Relaxed structures from a DFT study of an adlayer of atomic I on Al/Rh-terminated RhAl(110)

They can include metastable forms and reference structures, such as a clean host or a free molecule. Learned potentials proposed many of the starting structures, and made any amorphous part.

A slab (Al32IRh32), relaxed in rev-vdW-DF2 with the first 32 atoms held:
65
Lattice="10.3569 0 0 -3.4523 9.7646 0 0 0 22.5" pbc="T T F"
Rh 0.863 1.221 6
Al 3.452 1.221 6
Rh 6.042 1.221 6
Al 8.631 1.221 6
Al 0 3.662 6
Rh 2.589 3.662 6
Al 5.178 3.662 6
Rh 7.768 3.662 6
Rh -0.863 6.103 6
Al 1.726 6.103 6
Rh 4.315 6.103 6
Al 6.905 6.103 6
Al -1.726 8.544 6
Rh 0.863 8.544 6
Al 3.452 8.544 6
Rh 6.042 8.544 6
Al 0 0 8.114
Rh 2.589 0 8.114
Al 5.178 0 8.114
Rh 7.768 0 8.114
Rh -0.863 2.441 8.114
Al 1.726 2.441 8.114
Rh 4.315 2.441 8.114
Al 6.905 2.441 8.114
Al -1.726 4.882 8.114
Rh 0.863 4.882 8.114
Al 3.452 4.882 8.114
Rh 6.042 4.882 8.114
Rh -2.589 7.324 8.114
Al 0 7.324 8.114
Rh 2.589 7.324 8.114
Al 5.179 7.324 8.114
Rh 0.869 1.214 10.186
Al 3.451 1.22 10.248
Rh 6.034 1.226 10.185
Al 8.63 1.222 10.238
Al 0.007 3.655 10.24
Rh 2.596 3.656 10.185
Rh 7.759 3.669 10.196
Rh -0.874 6.106 10.195
Al 1.724 6.102 10.238
Rh 4.32 6.094 10.19
Rh 0.854 8.547 10.185
Al 3.444 8.549 10.241
Rh 6.05 8.54 10.19
Al 5.178 3.662 10.265
Al 6.903 6.103 10.253
Al -1.727 8.544 10.266
Rh 7.76 0.017 12.244
Rh 9.493 2.432 12.241
Rh 0.872 4.887 12.241
Rh 2.571 7.326 12.243
Rh 2.591 0.005 12.264
Rh 4.312 2.439 12.263
Rh 6.039 4.934 12.304
Rh 7.718 7.309 12.305
Al 10.35 0.001 12.437
Al 1.716 2.449 12.431
Al 6.906 2.454 12.423
Al -1.664 4.838 12.421
Al 3.448 4.888 12.436
Al -0.013 7.318 12.423
Al 5.11 7.372 12.393
Al 1.731 9.762 12.432
I 7.114 5.952 14.667

A slab (Al32IRh32), relaxed in rev-vdW-DF2 with the first 32 atoms held:
65
Lattice="10.3569 0 0 -3.4523 9.7646 0 0 0 22.5" pbc="T T F"
Rh 0.863 1.221 6
Al 3.452 1.221 6
Rh 6.042 1.221 6
Al 8.631 1.221 6
Al 0 3.662 6
Rh 2.589 3.662 6
Al 5.178 3.662 6
Rh 7.768 3.662 6
Rh -0.863 6.103 6
Al 1.726 6.103 6
Rh 4.315 6.103 6
Al 6.905 6.103 6
Al -1.726 8.544 6
Rh 0.863 8.544 6
Al 3.452 8.544 6
Rh 6.042 8.544 6
Al 0 0 8.114
Rh 2.589 0 8.114
Al 5.178 0 8.114
Rh 7.768 0 8.114
Rh -0.863 2.441 8.114
Al 1.726 2.441 8.114
Rh 4.315 2.441 8.114
Al 6.905 2.441 8.114
Al -1.726 4.882 8.114
Rh 0.863 4.882 8.114
Al 3.452 4.882 8.114
Rh 6.042 4.882 8.114
Rh -2.589 7.324 8.114
Al 0 7.324 8.114
Rh 2.589 7.324 8.114
Al 5.179 7.324 8.114
Rh 0.858 1.229 10.19
Al 3.454 1.221 10.238
Rh 6.052 1.216 10.196
Rh 2.582 3.666 10.185
Al 5.171 3.667 10.24
Rh 7.776 3.653 10.196
Rh -0.856 6.097 10.185
Al 1.727 6.103 10.248
Rh 4.309 6.108 10.185
Al 6.905 6.101 10.238
Al -1.718 8.538 10.241
Rh 0.871 8.54 10.185
Rh 6.032 8.546 10.19
Al 8.632 1.22 10.253
Al 0 3.661 10.265
Al 3.453 8.544 10.265
Rh 4.306 2.438 12.24
Rh 6.042 4.892 12.24
Rh -2.581 7.306 12.243
Rh -0.844 9.763 12.243
Rh 7.819 0.013 12.304
Rh 9.498 2.388 12.304
Rh 0.867 4.886 12.264
Rh 2.587 7.319 12.263
Al 5.191 0.006 12.422
Al 1.73 2.435 12.437
Al 6.842 2.486 12.421
Al 3.462 4.875 12.43
Al 8.629 4.869 12.422
Al -0.004 7.327 12.432
Al 5.185 7.322 12.437
Al -3.383 9.716 12.392
I 8.406 1.379 14.666

A slab (Al32I2Rh32), relaxed in rev-vdW-DF2 with the first 32 atoms held:
66
Lattice="10.3569 0 0 -3.4523 9.7646 0 0 0 22.5" pbc="T T F"
Rh 0.863 1.221 6
Al 3.452 1.221 6
Rh 6.042 1.221 6
Al 8.631 1.221 6
Al 0 3.662 6
Rh 2.589 3.662 6
Al 5.178 3.662 6
Rh 7.768 3.662 6
Rh -0.863 6.103 6
Al 1.726 6.103 6
Rh 4.315 6.103 6
Al 6.905 6.103 6
Al -1.726 8.544 6
Rh 0.863 8.544 6
Al 3.452 8.544 6
Rh 6.042 8.544 6
Al 0 0 8.114
Rh 2.589 0 8.114
Al 5.178 0 8.114
Rh 7.768 0 8.114
Rh -0.863 2.441 8.114
Al 1.726 2.441 8.114
Rh 4.315 2.441 8.114
Al 6.905 2.441 8.114
Al -1.726 4.882 8.114
Rh 0.863 4.882 8.114
Al 3.452 4.882 8.114
Rh 6.042 4.882 8.114
Rh -2.589 7.324 8.114
Al 0 7.324 8.114
Rh 2.589 7.324 8.114
Al 5.179 7.324 8.114
Rh 0.854 1.222 10.191
Rh 6.037 1.225 10.194
Al -0.001 3.661 10.244
Rh 2.589 3.662 10.194
Al 5.18 3.662 10.244
Rh 7.768 3.662 10.207
Rh -0.859 6.098 10.194
Rh 4.324 6.101 10.191
Al -1.726 8.544 10.236
Rh 0.863 8.544 10.181
Al 3.453 8.544 10.236
Rh 6.042 8.544 10.181
Al 3.458 1.215 10.259
Al 8.637 1.212 10.257
Al 1.721 6.109 10.259
Al 6.898 6.112 10.257
Rh -2.58 7.347 12.249
Rh 4.307 9.741 12.249
Rh -0.815 2.461 12.298
Rh 4.32 2.495 12.298
Rh 0.858 4.829 12.298
Rh 5.994 4.863 12.299
Rh 2.591 7.346 12.253
Rh -0.865 9.743 12.253
Al 5.17 0.008 12.427
Al 10.348 0.001 12.44
Al 1.782 2.391 12.378
Al 6.969 2.384 12.384
Al 3.396 4.933 12.378
Al 8.566 4.939 12.383
Al 0.009 7.316 12.428
Al 5.188 7.322 12.44
I 5.488 3.465 14.656
I -0.31 3.859 14.656

A slab (Al32I2Rh32), relaxed in rev-vdW-DF2 with the first 32 atoms held:
66
Lattice="10.3569 0 0 -3.4523 9.7646 0 0 0 22.5" pbc="T T F"
Rh 0.863 1.221 6
Al 3.452 1.221 6
Rh 6.042 1.221 6
Al 8.631 1.221 6
Al 0 3.662 6
Rh 2.589 3.662 6
Al 5.178 3.662 6
Rh 7.768 3.662 6
Rh -0.863 6.103 6
Al 1.726 6.103 6
Rh 4.315 6.103 6
Al 6.905 6.103 6
Al -1.726 8.544 6
Rh 0.863 8.544 6
Al 3.452 8.544 6
Rh 6.042 8.544 6
Al 0 0 8.114
Rh 2.589 0 8.114
Al 5.178 0 8.114
Rh 7.768 0 8.114
Rh -0.863 2.441 8.114
Al 1.726 2.441 8.114
Rh 4.315 2.441 8.114
Al 6.905 2.441 8.114
Al -1.726 4.882 8.114
Rh 0.863 4.882 8.114
Al 3.452 4.882 8.114
Rh 6.042 4.882 8.114
Rh -2.589 7.324 8.114
Al 0 7.324 8.114
Rh 2.589 7.324 8.114
Al 5.179 7.324 8.114
Rh 0.846 1.229 10.193
Al 3.45 1.218 10.229
Rh 6.052 1.208 10.185
Rh 2.574 3.668 10.185
Al 5.178 3.662 10.237
Rh 7.783 3.656 10.185
Rh -0.846 6.095 10.193
Rh 4.305 6.116 10.185
Al 6.906 6.106 10.229
Al -1.726 8.544 10.235
Rh 0.876 8.531 10.193
Rh 6.028 8.557 10.193
Al 8.63 1.221 10.253
Al 0 3.662 10.29
Al 1.726 6.103 10.253
Al 3.452 8.544 10.29
Rh 2.597 0.012 12.228
Rh 4.306 2.429 12.233
Rh 6.05 4.895 12.233
Rh 7.759 7.312 12.228
Rh 7.762 0.06 12.308
Rh 9.435 2.426 12.307
Rh 0.921 4.897 12.307
Rh 2.594 7.264 12.308
Al 1.719 2.434 12.424
Al 6.841 2.486 12.391
Al 3.515 4.838 12.391
Al -1.719 4.889 12.424
Al 5.182 7.333 12.424
Al -0.064 7.369 12.429
Al -3.389 9.72 12.429
Al 1.722 9.756 12.424
I 8.898 1.032 14.689
I 1.457 6.293 14.689

A slab (Al32I2Rh32), relaxed in rev-vdW-DF2 with the first 32 atoms held:
66
Lattice="10.3569 0 0 -3.4523 9.7646 0 0 0 22.5" pbc="T T F"
Rh 0.863 1.221 6
Al 3.452 1.221 6
Rh 6.042 1.221 6
Al 8.631 1.221 6
Al 0 3.662 6
Rh 2.589 3.662 6
Al 5.178 3.662 6
Rh 7.768 3.662 6
Rh -0.863 6.103 6
Al 1.726 6.103 6
Rh 4.315 6.103 6
Al 6.905 6.103 6
Al -1.726 8.544 6
Rh 0.863 8.544 6
Al 3.452 8.544 6
Rh 6.042 8.544 6
Al 0 0 8.114
Rh 2.589 0 8.114
Al 5.178 0 8.114
Rh 7.768 0 8.114
Rh -0.863 2.441 8.114
Al 1.726 2.441 8.114
Rh 4.315 2.441 8.114
Al 6.905 2.441 8.114
Al -1.726 4.882 8.114
Rh 0.863 4.882 8.114
Al 3.452 4.882 8.114
Rh 6.042 4.882 8.114
Rh -2.589 7.324 8.114
Al 0 7.324 8.114
Rh 2.589 7.324 8.114
Al 5.179 7.324 8.114
Rh 0.857 1.221 10.188
Rh 6.035 1.221 10.189
Al 0.003 3.661 10.244
Rh 2.595 3.666 10.2
Al 5.181 3.661 10.244
Rh 7.773 3.665 10.2
Rh -0.858 6.098 10.196
Rh 4.321 6.097 10.196
Al -1.726 8.542 10.236
Rh 0.862 8.543 10.181
Al 3.452 8.542 10.236
Rh 6.041 8.543 10.181
Al 3.459 1.213 10.258
Al 8.638 1.213 10.258
Al 1.721 6.109 10.258
Al 6.9 6.109 10.258
Rh -0.8 2.452 12.3
Rh 4.378 2.451 12.3
Rh 0.869 4.821 12.294
Rh 6.048 4.82 12.293
Rh -2.58 7.343 12.25
Rh 2.599 7.343 12.25
Rh -0.864 9.74 12.253
Rh 4.315 9.74 12.253
Al 1.801 2.39 12.359
Al 6.98 2.389 12.36
Al 3.402 4.934 12.409
Al 8.581 4.934 12.409
Al 0.013 7.31 12.421
Al 5.192 7.31 12.421
Al 1.722 9.761 12.443
Al 6.901 9.761 12.443
I -0.256 3.857 14.662
I 4.922 3.856 14.662

A slab (Al32I2Rh32), relaxed in rev-vdW-DF2 with the first 32 atoms held:
66
Lattice="10.3569 0 0 -3.4523 9.7646 0 0 0 22.5" pbc="T T F"
Rh 0.863 1.221 6
Al 3.452 1.221 6
Rh 6.042 1.221 6
Al 8.631 1.221 6
Al 0 3.662 6
Rh 2.589 3.662 6
Al 5.178 3.662 6
Rh 7.768 3.662 6
Rh -0.863 6.103 6
Al 1.726 6.103 6
Rh 4.315 6.103 6
Al 6.905 6.103 6
Al -1.726 8.544 6
Rh 0.863 8.544 6
Al 3.452 8.544 6
Rh 6.042 8.544 6
Al 0 0 8.114
Rh 2.589 0 8.114
Al 5.178 0 8.114
Rh 7.768 0 8.114
Rh -0.863 2.441 8.114
Al 1.726 2.441 8.114
Rh 4.315 2.441 8.114
Al 6.905 2.441 8.114
Al -1.726 4.882 8.114
Rh 0.863 4.882 8.114
Al 3.452 4.882 8.114
Rh 6.042 4.882 8.114
Rh -2.589 7.324 8.114
Al 0 7.324 8.114
Rh 2.589 7.324 8.114
Al 5.179 7.324 8.114
Rh 0.863 1.214 10.195
Al 3.461 1.214 10.243
Rh 6.041 1.228 10.189
Al -0.005 3.665 10.242
Rh 2.596 3.664 10.195
Rh 7.775 3.659 10.2
Rh -0.858 6.097 10.2
Rh 4.315 6.103 10.18
Al 6.896 6.109 10.24
Rh 0.855 8.542 10.189
Al 3.459 8.54 10.241
Rh 6.042 8.545 10.18
Al 8.632 1.221 10.258
Al 5.182 3.663 10.257
Al 1.726 6.102 10.258
Al -1.726 8.541 10.257
Rh 6.039 4.884 12.249
Rh 7.766 7.326 12.248
Rh 2.646 0.003 12.299
Rh -0.803 2.446 12.293
Al 1.743 2.429 12.334
Rh 4.332 2.386 12.299
Rh 0.879 4.824 12.293
Rh 2.602 7.318 12.253
Rh 4.325 9.755 12.253
Al 6.922 2.439 12.42
Al 3.466 4.883 12.406
Al 8.57 4.925 12.426
Al 0.008 7.307 12.42
Al 5.183 7.32 12.442
Al 1.791 9.719 12.398
Al -3.448 9.752 12.406
I 3.195 1.403 14.664
I -0.3 3.874 14.65

A slab (Al32I3Rh32), relaxed in rev-vdW-DF2 with the first 32 atoms held:
67
Lattice="10.3569 0 0 -3.4523 9.7646 0 0 0 22.5" pbc="T T F"
Rh 0.863 1.221 6
Al 3.452 1.221 6
Rh 6.042 1.221 6
Al 8.631 1.221 6
Al 0 3.662 6
Rh 2.589 3.662 6
Al 5.178 3.662 6
Rh 7.768 3.662 6
Rh -0.863 6.103 6
Al 1.726 6.103 6
Rh 4.315 6.103 6
Al 6.905 6.103 6
Al -1.726 8.544 6
Rh 0.863 8.544 6
Al 3.452 8.544 6
Rh 6.042 8.544 6
Al 0 0 8.114
Rh 2.589 0 8.114
Al 5.178 0 8.114
Rh 7.768 0 8.114
Rh -0.863 2.441 8.114
Al 1.726 2.441 8.114
Rh 4.315 2.441 8.114
Al 6.905 2.441 8.114
Al -1.726 4.882 8.114
Rh 0.863 4.882 8.114
Al 3.452 4.882 8.114
Rh 6.042 4.882 8.114
Rh -2.589 7.324 8.114
Al 0 7.324 8.114
Rh 2.589 7.324 8.114
Al 5.179 7.324 8.114
Rh 0.875 1.214 10.19
Al 3.453 1.22 10.243
Rh 6.03 1.231 10.184
Al 8.63 1.221 10.226
Rh 2.591 3.658 10.204
Rh 7.754 3.669 10.184
Rh -0.863 6.102 10.193
Al 1.729 6.101 10.238
Rh 4.32 6.102 10.204
Al 6.905 6.103 10.243
Rh 0.864 8.544 10.193
Rh 6.052 8.535 10.19
Al -0.004 3.659 10.252
Al 5.188 3.655 10.274
Al -1.73 8.547 10.279
Al 3.454 8.549 10.252
Rh 7.793 0.024 12.239
Rh 9.48 2.409 12.239
Rh 2.643 0.024 12.3
Rh 4.316 2.378 12.299
Rh 0.874 4.932 12.293
Rh 6.101 4.903 12.299
Rh 2.546 7.297 12.293
Rh 7.763 7.265 12.3
Al 6.904 2.442 12.449
Al 1.651 2.477 12.394
Al -1.666 4.825 12.379
Al 3.533 4.825 12.358
Al -0.054 7.362 12.374
Al 5.12 7.382 12.394
Al 1.8 9.727 12.379
Al -3.439 9.755 12.418
I 2.081 5.852 14.641
I 3.14 1.47 14.675
I 6.565 6.314 14.675

A slab (Al32I3Rh32), relaxed in rev-vdW-DF2 with the first 32 atoms held:
67
Lattice="10.3569 0 0 -3.4523 9.7646 0 0 0 22.5" pbc="T T F"
Rh 0.863 1.221 6
Al 3.452 1.221 6
Rh 6.042 1.221 6
Al 8.631 1.221 6
Al 0 3.662 6
Rh 2.589 3.662 6
Al 5.178 3.662 6
Rh 7.768 3.662 6
Rh -0.863 6.103 6
Al 1.726 6.103 6
Rh 4.315 6.103 6
Al 6.905 6.103 6
Al -1.726 8.544 6
Rh 0.863 8.544 6
Al 3.452 8.544 6
Rh 6.042 8.544 6
Al 0 0 8.114
Rh 2.589 0 8.114
Al 5.178 0 8.114
Rh 7.768 0 8.114
Rh -0.863 2.441 8.114
Al 1.726 2.441 8.114
Rh 4.315 2.441 8.114
Al 6.905 2.441 8.114
Al -1.726 4.882 8.114
Rh 0.863 4.882 8.114
Al 3.452 4.882 8.114
Rh 6.042 4.882 8.114
Rh -2.589 7.324 8.114
Al 0 7.324 8.114
Rh 2.589 7.324 8.114
Al 5.179 7.324 8.114
Rh 0.849 1.227 10.185
Rh 6.045 1.223 10.196
Al -0.002 3.662 10.244
Rh 2.587 3.663 10.191
Al 5.18 3.664 10.238
Rh 7.771 3.662 10.206
Rh -0.853 6.093 10.191
Rh 4.318 6.109 10.199
Al -1.728 8.544 10.226
Rh 0.872 8.534 10.183
Al 3.451 8.543 10.243
Rh 6.028 8.551 10.191
Al 3.449 1.219 10.252
Al 8.636 1.215 10.276
Al 1.72 6.107 10.278
Al 6.907 6.108 10.252
Rh -2.568 7.354 12.237
Rh -0.88 9.741 12.242
Rh -0.807 2.46 12.301
Rh 4.317 2.499 12.295
Rh 0.858 4.823 12.3
Rh 5.99 4.862 12.29
Rh 2.581 7.387 12.303
Rh 4.254 9.739 12.295
Al 5.107 0.044 12.363
Al 10.346 0.001 12.43
Al 1.779 2.389 12.383
Al 6.973 2.396 12.378
Al 3.392 4.935 12.356
Al 8.566 4.945 12.392
Al 0.003 7.317 12.436
Al 5.253 7.291 12.416
I 5.503 3.469 14.651
I -0.351 3.881 14.674
I 3.764 8.333 14.68

A slab (Al32I3Rh32), relaxed in rev-vdW-DF2 with the first 32 atoms held:
67
Lattice="10.3569 0 0 -3.4523 9.7646 0 0 0 22.5" pbc="T T F"
Rh 0.863 1.221 6
Al 3.452 1.221 6
Rh 6.042 1.221 6
Al 8.631 1.221 6
Al 0 3.662 6
Rh 2.589 3.662 6
Al 5.178 3.662 6
Rh 7.768 3.662 6
Rh -0.863 6.103 6
Al 1.726 6.103 6
Rh 4.315 6.103 6
Al 6.905 6.103 6
Al -1.726 8.544 6
Rh 0.863 8.544 6
Al 3.452 8.544 6
Rh 6.042 8.544 6
Al 0 0 8.114
Rh 2.589 0 8.114
Al 5.178 0 8.114
Rh 7.768 0 8.114
Rh -0.863 2.441 8.114
Al 1.726 2.441 8.114
Rh 4.315 2.441 8.114
Al 6.905 2.441 8.114
Al -1.726 4.882 8.114
Rh 0.863 4.882 8.114
Al 3.452 4.882 8.114
Rh 6.042 4.882 8.114
Rh -2.589 7.324 8.114
Al 0 7.324 8.114
Rh 2.589 7.324 8.114
Al 5.179 7.324 8.114
Rh 0.85 1.226 10.191
Al 3.453 1.219 10.227
Rh 6.052 1.209 10.185
Al 8.631 1.218 10.244
Rh 2.577 3.667 10.183
Rh 7.769 3.66 10.191
Rh -0.858 6.108 10.199
Al 1.725 6.102 10.243
Rh 4.316 6.107 10.196
Al 6.906 6.105 10.238
Rh 0.873 8.533 10.191
Rh 6.041 8.547 10.205
Al 0.006 3.657 10.277
Al 5.178 3.658 10.252
Al -1.722 8.548 10.251
Al 3.445 8.548 10.276
Rh 2.612 0.029 12.236
Rh 4.299 2.417 12.242
Rh 7.766 0.059 12.301
Rh 9.438 2.417 12.299
Rh 0.926 4.895 12.302
Rh 6.095 4.902 12.294
Rh 2.586 7.258 12.293
Rh 7.766 7.268 12.289
Al 1.719 2.439 12.432
Al 6.838 2.474 12.382
Al -1.656 4.844 12.355
Al 3.518 4.83 12.363
Al -0.054 7.382 12.416
Al 5.115 7.373 12.377
Al -3.371 9.725 12.391
Al 1.731 9.753 12.429
I 6.614 6.346 14.648
I 8.955 0.965 14.673
I 1.433 6.319 14.681

A slab (Al32I3Rh32), relaxed in rev-vdW-DF2 with the first 32 atoms held:
67
Lattice="10.3569 0 0 -3.4523 9.7646 0 0 0 22.5" pbc="T T F"
Rh 0.863 1.221 6
Al 3.452 1.221 6
Rh 6.042 1.221 6
Al 8.631 1.221 6
Al 0 3.662 6
Rh 2.589 3.662 6
Al 5.178 3.662 6
Rh 7.768 3.662 6
Rh -0.863 6.103 6
Al 1.726 6.103 6
Rh 4.315 6.103 6
Al 6.905 6.103 6
Al -1.726 8.544 6
Rh 0.863 8.544 6
Al 3.452 8.544 6
Rh 6.042 8.544 6
Al 0 0 8.114
Rh 2.589 0 8.114
Al 5.178 0 8.114
Rh 7.768 0 8.114
Rh -0.863 2.441 8.114
Al 1.726 2.441 8.114
Rh 4.315 2.441 8.114
Al 6.905 2.441 8.114
Al -1.726 4.882 8.114
Rh 0.863 4.882 8.114
Al 3.452 4.882 8.114
Rh 6.042 4.882 8.114
Rh -2.589 7.324 8.114
Al 0 7.324 8.114
Rh 2.589 7.324 8.114
Al 5.179 7.324 8.114
Rh 0.875 1.216 10.182
Rh 6.041 1.23 10.197
Al -0.002 3.663 10.227
Rh 2.598 3.653 10.183
Al 5.177 3.665 10.243
Rh 7.755 3.669 10.191
Rh -0.875 6.112 10.191
Rh 4.318 6.107 10.197
Al -1.73 8.545 10.243
Rh 0.855 8.542 10.197
Al 3.449 8.546 10.238
Rh 6.038 8.54 10.197
Al 3.443 1.227 10.278
Al 8.631 1.225 10.252
Al 1.722 6.101 10.252
Al 6.908 6.1 10.279
Rh -0.852 2.472 12.24
Rh 0.838 4.861 12.24
Al 5.1 0.056 12.34
Rh 4.307 2.508 12.303
Rh 5.98 4.861 12.298
Rh -2.59 7.389 12.298
Rh 2.579 7.389 12.29
Rh -0.929 9.75 12.303
Rh 4.251 9.752 12.291
Al 10.285 0.056 12.358
Al 6.971 2.416 12.421
Al 3.376 4.933 12.358
Al 8.615 4.893 12.413
Al 0.046 7.269 12.42
Al 5.231 7.287 12.403
Al 1.722 2.444 12.453
I 5.476 3.463 14.683
I -1.44 8.33 14.683
I 3.71 8.361 14.657

A slab (Al32I4Rh32), relaxed in rev-vdW-DF2 with the first 32 atoms held:
68
Lattice="10.3569 0 0 -3.4523 9.7646 0 0 0 22.5" pbc="T T F"
Rh 0.863 1.221 6
Al 3.452 1.221 6
Rh 6.042 1.221 6
Al 8.631 1.221 6
Al 0 3.662 6
Rh 2.589 3.662 6
Al 5.178 3.662 6
Rh 7.768 3.662 6
Rh -0.863 6.103 6
Al 1.726 6.103 6
Rh 4.315 6.103 6
Al 6.905 6.103 6
Al -1.726 8.544 6
Rh 0.863 8.544 6
Al 3.452 8.544 6
Rh 6.042 8.544 6
Al 0 0 8.114
Rh 2.589 0 8.114
Al 5.178 0 8.114
Rh 7.768 0 8.114
Rh -0.863 2.441 8.114
Al 1.726 2.441 8.114
Rh 4.315 2.441 8.114
Al 6.905 2.441 8.114
Al -1.726 4.882 8.114
Rh 0.863 4.882 8.114
Al 3.452 4.882 8.114
Rh 6.042 4.882 8.114
Rh -2.589 7.324 8.114
Al 0 7.324 8.114
Rh 2.589 7.324 8.114
Al 5.179 7.324 8.114
Rh 0.863 1.221 10.191
Rh 6.041 1.221 10.201
Al 0 3.662 10.234
Rh 2.589 3.662 10.191
Al 5.179 3.662 10.234
Rh 7.768 3.662 10.201
Rh -0.863 6.103 10.201
Rh 4.315 6.103 10.191
Al -1.726 8.544 10.234
Rh 0.863 8.544 10.201
Al 3.452 8.544 10.234
Rh 6.041 8.544 10.191
Al 3.449 1.223 10.264
Al 8.634 1.219 10.264
Al 1.729 6.101 10.264
Al 6.901 6.105 10.264
Rh -0.813 2.47 12.291
Rh 4.325 2.499 12.291
Rh 0.852 4.825 12.291
Rh 5.99 4.854 12.291
Rh -2.579 7.381 12.291
Rh 2.639 7.352 12.291
Rh -0.914 9.736 12.291
Rh 4.305 9.708 12.291
Al 10.299 0.041 12.376
Al 5.107 0.051 12.367
Al 1.783 2.401 12.376
Al 6.975 2.391 12.367
Al 3.394 4.923 12.376
Al 8.559 4.933 12.367
Al 0.071 7.273 12.367
Al 5.236 7.283 12.376
I 5.54 3.406 14.661
I -0.363 3.918 14.66
I -1.365 8.288 14.661
I 3.089 8.801 14.66

A slab (Al32I4Rh32), relaxed in rev-vdW-DF2 with the first 32 atoms held:
68
Lattice="10.3569 0 0 -3.4523 9.7646 0 0 0 22.5" pbc="T T F"
Rh 0.863 1.221 6
Al 3.452 1.221 6
Rh 6.042 1.221 6
Al 8.631 1.221 6
Al 0 3.662 6
Rh 2.589 3.662 6
Al 5.178 3.662 6
Rh 7.768 3.662 6
Rh -0.863 6.103 6
Al 1.726 6.103 6
Rh 4.315 6.103 6
Al 6.905 6.103 6
Al -1.726 8.544 6
Rh 0.863 8.544 6
Al 3.452 8.544 6
Rh 6.042 8.544 6
Al 0 0 8.114
Rh 2.589 0 8.114
Al 5.178 0 8.114
Rh 7.768 0 8.114
Rh -0.863 2.441 8.114
Al 1.726 2.441 8.114
Rh 4.315 2.441 8.114
Al 6.905 2.441 8.114
Al -1.726 4.882 8.114
Rh 0.863 4.882 8.114
Al 3.452 4.882 8.114
Rh 6.042 4.882 8.114
Rh -2.589 7.324 8.114
Al 0 7.324 8.114
Rh 2.589 7.324 8.114
Al 5.179 7.324 8.114
Rh 0.864 1.22 10.202
Al 3.453 1.22 10.234
Rh 6.043 1.219 10.19
Al 8.633 1.219 10.236
Rh 2.587 3.658 10.194
Rh 7.769 3.66 10.19
Rh -0.861 6.107 10.196
Al 1.726 6.103 10.234
Rh 4.319 6.106 10.194
Al 6.906 6.102 10.234
Rh 0.86 8.541 10.196
Rh 6.042 8.543 10.202
Al 0 3.662 10.265
Al 5.181 3.66 10.266
Al -1.723 8.542 10.265
Al 3.452 8.544 10.265
Rh 2.648 0.027 12.289
Rh 7.778 0.057 12.293
Rh 4.312 2.382 12.295
Rh 9.444 2.413 12.293
Al 3.521 4.834 12.344
Rh 0.925 4.905 12.29
Rh 6.096 4.906 12.295
Rh 2.589 7.258 12.29
Rh 7.761 7.259 12.289
Al 1.664 2.483 12.388
Al 6.852 2.478 12.378
Al -1.657 4.841 12.357
Al -0.058 7.364 12.41
Al 5.118 7.368 12.388
Al -3.375 9.71 12.366
Al 1.788 9.714 12.357
I 9.003 0.958 14.661
I 3.119 1.423 14.672
I 1.442 6.304 14.677
I 6.602 6.349 14.672

A slab (Al32I4Rh32), relaxed in rev-vdW-DF2 with the first 32 atoms held:
68
Lattice="10.3569 0 0 -3.4523 9.7646 0 0 0 22.5" pbc="T T F"
Rh 0.863 1.221 6
Al 3.452 1.221 6
Rh 6.042 1.221 6
Al 8.631 1.221 6
Al 0 3.662 6
Rh 2.589 3.662 6
Al 5.178 3.662 6
Rh 7.768 3.662 6
Rh -0.863 6.103 6
Al 1.726 6.103 6
Rh 4.315 6.103 6
Al 6.905 6.103 6
Al -1.726 8.544 6
Rh 0.863 8.544 6
Al 3.452 8.544 6
Rh 6.042 8.544 6
Al 0 0 8.114
Rh 2.589 0 8.114
Al 5.178 0 8.114
Rh 7.768 0 8.114
Rh -0.863 2.441 8.114
Al 1.726 2.441 8.114
Rh 4.315 2.441 8.114
Al 6.905 2.441 8.114
Al -1.726 4.882 8.114
Rh 0.863 4.882 8.114
Al 3.452 4.882 8.114
Rh 6.042 4.882 8.114
Rh -2.589 7.324 8.114
Al 0 7.324 8.114
Rh 2.589 7.324 8.114
Al 5.179 7.324 8.114
Rh 0.859 1.218 10.196
Rh 6.046 1.224 10.196
Al -0.001 3.663 10.235
Rh 2.589 3.662 10.189
Al 5.18 3.661 10.234
Rh 7.768 3.662 10.203
Rh -0.867 6.1 10.196
Rh 4.319 6.106 10.196
Al -1.728 8.545 10.234
Rh 0.863 8.544 10.189
Al 3.454 8.543 10.235
Rh 6.042 8.544 10.203
Al 3.452 1.22 10.266
Al 8.631 1.221 10.264
Al 1.726 6.103 10.265
Al 6.904 6.103 10.265
Rh -0.807 2.47 12.288
Rh 4.317 2.502 12.295
Rh 0.861 4.823 12.295
Rh 5.985 4.854 12.288
Rh -2.533 7.353 12.288
Rh 2.591 7.383 12.295
Rh -0.866 9.705 12.295
Rh 4.26 9.736 12.288
Al 5.122 0.049 12.361
Al 10.288 0.046 12.386
Al 1.783 2.393 12.361
Al 6.973 2.395 12.386
Al 3.395 4.931 12.358
Al 8.562 4.929 12.388
Al 0.056 7.275 12.359
Al 5.247 7.278 12.389
I 5.524 3.449 14.67
I -0.34 3.87 14.671
I 3.789 8.338 14.671
I -2.072 8.756 14.67
